Relaxed structures from a DFT study of the aqueous equilibrium [Ti(OH)4(H2O)2] + NH3 ⇌ [Ti(NH3)(OH)4] + 2 H2O

They can include metastable forms and fragments. Learned potentials proposed many of the starting structures.

A dissolved species (7 H, 1 N, 4 O and 1 Ti atoms, singlet), relaxed in B3LYP-D4 in a continuum of water:
13
pbc="F F F"
Ti -0.179 -0.407 -0.456
N 0.267 0.962 1.316
H 0.634 0.422 2.104
H 0.979 1.659 1.084
H -0.546 1.477 1.667
O -0.735 1.158 -1.289
O -1.304 -1.283 0.71
O 1.66 -0.693 -0.288
O -0.446 -1.527 -1.901
H -0.766 2.016 -0.842
H -1.633 -0.957 1.561
H 2.065 -1.321 -0.906
H 0.004 -1.506 -2.759

A dissolved species (9 H, 1 N, 5 O and 1 Ti atoms, singlet), relaxed in B3LYP-D4 in a continuum of water:
16
pbc="F F F"
Ti 0.202 0.269 -0.745
N -0.531 0.827 1.367
H -0.417 0.055 2.029
H -1.521 1.084 1.382
H -0.011 1.62 1.747
O 0.87 -0.611 -2.268
O -1.481 -0.561 -0.835
O 0.697 -1.867 0.506
O -0.205 1.953 -1.399
O 1.875 0.668 -0.019
H -1.051 2.098 -1.851
H 1.229 -1.717 1.303
H -2.015 -0.867 -0.088
H 0.262 -1.128 -2.819
H 2.207 0.477 0.869
H -0.109 -2.302 0.823

A dissolved species (5 H, 1 N, 3 O and 1 Ti atoms, singlet), relaxed in B3LYP-D4 in a continuum of water:
10
pbc="F F F"
Ti 0.461 -0.457 -0.021
N -0.98 1.108 -0.28
H -1.673 0.876 -1
H -1.501 1.306 0.581
H -0.539 1.988 -0.57
O 1.609 0.094 1.328
O -0.482 -1.985 0.446
O 1.214 -0.59 -1.493
H 2.519 0.389 1.167
H -0.627 -2.73 -0.158

A dissolved species (7 H, 1 N, 4 O and 1 Ti atoms, singlet), relaxed in B3LYP-D4 in a continuum of water:
13
pbc="F F F"
Ti -0.397 -0.505 -0.4
N 0.902 0.872 0.894
H 1.895 0.802 0.653
H 0.65 1.86 0.799
H 0.83 0.648 1.89
O 0.629 -1.854 0.322
O -1.445 -1.6 -1.464
O -1.79 0.204 0.604
O 0.281 0.515 -1.799
H 1.315 -1.776 1.002
H -2.096 -1.301 -2.118
H -1.665 0.875 1.291
H 0.89 1.258 -1.674

A dissolved species (9 H, 1 N, 5 O and 1 Ti atoms, singlet), relaxed in B3LYP-D4 in a continuum of water:
16
pbc="F F F"
Ti -0.333 -0.628 0.3
N -1.984 0.677 -0.309
H -2.546 0.991 0.486
H -1.631 1.518 -0.774
H -2.623 0.22 -0.965
O 1.014 1.303 -0.783
O -0.144 -1.258 -1.506
O 0.115 0.599 1.717
O 1.69 -1.466 0.635
O -1.249 -1.817 1.017
H -0.296 0.403 2.572
H 0.378 -0.736 -2.131
H 1.832 1.028 -1.225
H 1.31 1.8 -0.004
H 2.299 -0.897 1.134
H 2.169 -1.737 -0.165

A dissolved species with 12 outer waters (31 H, 1 N, 16 O and 1 Ti atoms, singlet), relaxed in B3LYP-D4 in a continuum of water:
49
pbc="F F F"
Ti -0.806 -0.828 -1.041
N 0.408 0.059 0.646
H 0.797 -0.657 1.261
H 1.196 0.581 0.258
H -0.119 0.705 1.234
O -1.093 0.94 -1.519
O -1.976 -1.459 0.182
O 0.883 -1.751 -1.216
O -1.41 -1.628 -2.599
H -1.275 1.617 -0.817
H -1.958 -1.278 1.165
H 0.911 -2.34 -2.001
H -0.824 -2.158 -3.175
O -1.387 2.817 0.462
H -0.468 3.178 0.395
H -1.993 3.562 0.238
O 1.213 3.622 0.098
H 1.805 3.26 0.775
H 1.374 3.068 -0.711
O 2.853 -1.357 -4.46
H 3.007 -0.927 -3.584
H 3.686 -1.805 -4.672
O -1.848 -0.988 2.813
H -0.965 -1.379 3.032
H -1.755 -0.006 2.89
O 0.521 -2.271 3.31
H 0.932 -2.593 2.467
H 1.21 -1.744 3.741
O 1.371 2.106 -2.16
H 2.004 1.357 -2.082
H 0.49 1.683 -2.039
O -1.793 1.745 2.938
H -1.115 2.129 3.513
H -1.655 2.175 2.055
O 2.925 -0.196 -1.96
H 3.683 -0.274 -1.361
H 2.209 -0.779 -1.579
O -3.851 -1.94 4.445
H -3.114 -1.59 3.888
H -3.541 -1.833 5.357
O 1.583 -3.194 0.961
H 2.552 -3.214 0.979
H 1.35 -2.664 0.151
O 0.783 -2.996 -3.741
H 0.992 -3.93 -3.882
H 1.556 -2.482 -4.088
O -3.173 4.827 -0.168
H -2.9 5.348 -0.94
H -3.278 5.481 0.54

A dissolved species with 12 outer waters (31 H, 1 N, 16 O and 1 Ti atoms, singlet), relaxed in B3LYP-D4 in a continuum of water:
49
pbc="F F F"
Ti -0.793 0.131 -0.722
N -0.088 1.019 1.242
H 0.449 0.328 1.769
H 0.534 1.809 1.069
H -0.826 1.356 1.864
O -1.603 1.747 -1.004
O -1.613 -1.146 0.32
O 1.077 0.043 -0.948
O -1.254 -0.597 -2.389
H -1.839 2.425 -0.313
H -1.76 -1.073 1.295
H 1.457 -0.426 -1.735
H -1.55 0.016 -3.093
O -1.823 -0.892 3.039
H -2.358 -1.553 3.503
H -0.876 -1.136 3.217
O 2.033 2.619 -0.874
H 1.743 1.672 -0.905
H 2.954 2.592 -0.573
O -0.081 -2.941 -2.936
H -0.606 -2.1 -2.838
H -0.494 -3.437 -3.658
O 1.86 -2.016 0.776
H 1.176 -2.654 0.45
H 1.65 -1.2 0.263
O -2.144 1.798 -3.702
H -2.049 1.96 -2.734
H -3.098 1.814 -3.867
O -0.238 -3.52 -0.191
H -0.825 -2.759 0.027
H -0.162 -3.47 -1.169
O -2.109 3.57 0.909
H -2.245 3.024 1.711
H -1.173 3.881 0.942
O 0.797 -1.591 3.294
H 1.225 -1.729 2.411
H 1.38 -0.978 3.767
O 2.264 -1.445 -2.93
H 1.522 -2.078 -3.054
H 2.891 -1.909 -2.327
O 3.912 -2.617 -0.992
H 4.015 -3.577 -1.072
H 3.241 -2.489 -0.278
O 0.524 4.397 0.631
H 1.067 3.76 0.105
H 1.04 4.562 1.434
O -2.566 1.797 3.116
H -2.291 2.172 3.967
H -2.348 0.838 3.179

A dissolved species with 12 outer waters (33 H, 1 N, 17 O and 1 Ti atoms, singlet), relaxed in B3LYP-D4 in a continuum of water:
52
pbc="F F F"
Ti -0.103 0.719 -0.357
N -1.203 1.551 1.447
H -1.164 0.887 2.222
H -2.191 1.724 1.249
H -0.806 2.43 1.781
O 0.897 -0.171 -1.705
O -1.687 -0.387 -0.545
O 0.449 -0.792 1.159
O -0.741 2.086 -1.343
O 1.433 1.607 0.434
H -1.565 2.635 -1.224
H 1.407 -1.057 1.178
H -1.731 -1.24 -0.069
H 0.346 -0.427 -2.467
H 1.633 1.397 1.359
H -0.087 -1.621 1.134
O 3.886 0.733 -0.345
H 3.003 1.142 -0.151
H 4.536 1.348 0.026
O -1.262 -2.846 0.78
H -0.823 -3.466 0.13
H -1.653 -3.395 1.475
O 3.069 -1.469 1.114
H 3.508 -0.696 0.687
H 3.53 -1.625 1.97
O -1.556 -1.125 -3.14
H -2.181 -0.617 -3.678
H -1.721 -0.846 -2.199
O 4.331 -1.993 3.526
H 5.041 -1.361 3.722
H 3.726 -1.916 4.281
O 0.038 -4.293 -1.051
H -0.481 -4.173 -1.881
H 0.828 -3.704 -1.154
O -2.998 3.459 -0.877
H -2.669 3.94 -0.081
H -3.461 2.652 -0.554
O 2.163 -2.564 -1.296
H 2.572 -2.419 -0.418
H 1.716 -1.696 -1.469
O 0.87 4.284 0.574
H 1.517 4.662 1.189
H 1.097 3.319 0.52
O -1.751 4.891 1.14
H -1.943 4.593 2.041
H -0.801 4.657 0.99
O -4.032 0.942 -0.341
H -3.19 0.412 -0.399
H -4.412 0.718 0.521
O -1.46 -3.839 -3.345
H -1.569 -2.855 -3.303
H -2.356 -4.196 -3.255

A dissolved species with 12 outer waters (33 H, 1 N, 17 O and 1 Ti atoms, singlet), relaxed in B3LYP-D4 in a continuum of water:
52
pbc="F F F"
Ti 0.724 0.171 0.064
N -0.136 1.844 1.325
H -0.222 1.57 2.306
H -1.068 2.118 1.008
H 0.45 2.68 1.296
O 1.451 -1.398 -0.705
O -1.077 -0.54 0.124
O 0.76 -0.874 2.092
O 0.462 1.249 -1.394
O 2.422 0.795 0.627
H -0.439 1.593 -1.636
H 1.685 -1.078 2.365
H -1.207 -1.368 0.629
H 0.854 -2.129 -0.976
H 2.954 0.293 1.274
H 0.3 -1.74 1.998
O -0.332 -3.469 -1.373
H -0.104 -4.195 -1.972
H -0.976 -2.894 -1.858
O 1.531 3.808 -1.333
H 1.238 2.869 -1.408
H 2.057 3.812 -0.5
O -2.063 -1.553 -2.216
H -1.735 -1.093 -1.403
H -1.938 -0.896 -2.937
O -3.272 0.985 0.038
H -3.375 1.464 0.874
H -2.475 0.4 0.164
O 3.005 3.4 0.99
H 2.572 3.684 1.809
H 2.798 2.429 0.91
O -0.732 -3.063 1.375
H -0.607 -3.399 0.462
H -1.438 -3.61 1.79
O -1.752 0.536 -4.074
H -2.5 0.624 -4.684
H -1.869 1.262 -3.418
O 3.723 -2.54 0.108
H 2.872 -2.138 -0.231
H 3.558 -3.494 0.138
O 3.454 -1.169 2.414
H 4.05 -1.377 3.148
H 3.685 -1.782 1.668
O -1.012 4.778 -1.192
H -0.057 4.504 -1.169
H -1.242 4.971 -0.271
O -2.715 -4.589 2.562
H -2.486 -4.859 3.465
H -3.546 -4.098 2.66
O -1.978 2.321 -1.981
H -1.732 3.239 -1.707
H -2.519 1.944 -1.244
